Relaxed structures: Im-3m Li(110) on P-6m2 WC(10-10)

6 cells of Li(110) on 6 of WC(10-10), with [1-1-1] along [1-210]; the film is strained by −0.1% and −3.4% in the plane and +0.9% along its normal. The learned potential PET-MAD placed the film on the substrate, for up to three pairs of terminations. DFT then relaxed up to 6 Å on each side of the interface, with the rest of the substrate held and the rest of the film rigid, and the same atoms of each slab alone.

The interface (C30Li30W30), relaxed in r2SCAN+rVV10:
90
Lattice="0 5.8098 0 -8.4986 0 0 0 0 35.84" pbc="T T F"
W -5.668 0 6.803
W -2.835 0 6.803
W -0.002 0 6.803
W -5.668 2.905 6.803
W -2.835 2.905 6.803
W -0.002 2.905 6.803
C -7.086 1.452 7.529
C -4.253 1.452 7.529
C -1.42 1.452 7.529
C -7.086 4.357 7.529
C -4.253 4.357 7.529
C -1.42 4.357 7.529
W -5.667 1.453 9.234
W -2.834 1.453 9.234
W -0.002 1.453 9.234
W -5.667 4.357 9.234
W -2.834 4.357 9.234
W -0.002 4.357 9.234
C -7.087 0 10.09
C -4.254 0 10.09
C -1.421 0 10.09
C -7.087 2.905 10.09
C -4.254 2.905 10.09
C -1.421 2.905 10.09
W -5.666 0 11.764
W -2.833 0 11.764
W 0 0 11.764
W -5.666 2.905 11.764
W -2.833 2.905 11.764
W 0 2.905 11.764
C -7.082 1.453 12.603
C -4.249 1.453 12.603
C -1.416 1.453 12.603
C -7.082 4.357 12.603
C -4.249 4.357 12.603
C -1.416 4.357 12.603
W -5.666 1.453 14.277
W -2.833 1.453 14.277
W 0 1.453 14.277
W -5.666 4.358 14.277
W -2.833 4.358 14.277
W 0 4.358 14.277
C -7.082 0.001 15.11
C -4.249 0.001 15.11
C -1.416 0 15.11
C -7.082 2.906 15.11
C -4.249 2.905 15.11
C -1.417 2.905 15.11
W -5.666 0.003 16.789
W 0 0.001 16.789
W -5.666 2.908 16.789
W -2.833 2.904 16.79
W 0 2.906 16.789
W -2.833 5.809 16.79
C -7.082 1.453 17.517
C -4.249 1.454 17.517
C -1.417 1.453 17.516
C -7.082 4.358 17.517
C -4.25 4.359 17.517
C -1.417 4.358 17.516
Li -2.834 1.43 19.236
Li -5.664 1.486 19.229
Li -0.002 1.451 19.226
Li -2.836 4.335 19.236
Li -5.666 4.391 19.229
Li -0.004 4.356 19.227
Li -4.271 0.053 21.835
Li -1.394 2.557 21.841
Li -4.271 2.958 21.835
Li -1.395 5.462 21.841
Li -7.088 1.092 21.898
Li -7.088 3.997 21.898
Li 0 0.244 24.291
Li -2.833 1.212 24.291
Li -5.666 2.181 24.291
Li 0 3.149 24.291
Li -2.833 4.117 24.291
Li -5.666 5.086 24.291
Li -4.244 0.24 26.72
Li -7.076 1.208 26.72
Li -1.411 2.176 26.72
Li -4.244 3.145 26.72
Li -7.076 4.113 26.72
Li -1.411 5.081 26.72
Li 0 0.248 29.095
Li -2.833 1.216 29.095
Li -5.666 2.184 29.095
Li 0 3.152 29.095
Li -2.833 4.121 29.095
Li -5.666 5.089 29.095

The strained slab of Im-3m Li(110) alone (Li30), relaxed in r2SCAN+rVV10:
30
Lattice="0 5.8098 0 -8.4986 0 0 0 0 23.04" pbc="T T F"
Li -0.002 0.258 6.719
Li -2.835 1.226 6.719
Li -5.668 2.195 6.719
Li -0.002 3.163 6.719
Li -2.835 4.131 6.719
Li -5.668 5.099 6.719
Li -4.247 0.253 9.092
Li -7.079 1.221 9.092
Li -1.414 2.189 9.092
Li -4.247 3.158 9.092
Li -7.079 4.126 9.092
Li -1.414 5.094 9.092
Li -0.001 0.253 11.517
Li -2.834 1.222 11.517
Li -5.667 2.19 11.517
Li -0.001 3.158 11.517
Li -2.834 4.126 11.517
Li -5.667 5.095 11.517
Li -4.245 0.249 13.946
Li -7.078 1.217 13.946
Li -1.412 2.186 13.946
Li -4.245 3.154 13.946
Li -7.078 4.122 13.946
Li -1.412 5.09 13.946
Li -0.001 0.257 16.321
Li -2.834 1.225 16.321
Li -5.667 2.193 16.321
Li -0.001 3.162 16.321
Li -2.834 4.13 16.321
Li -5.667 5.098 16.321
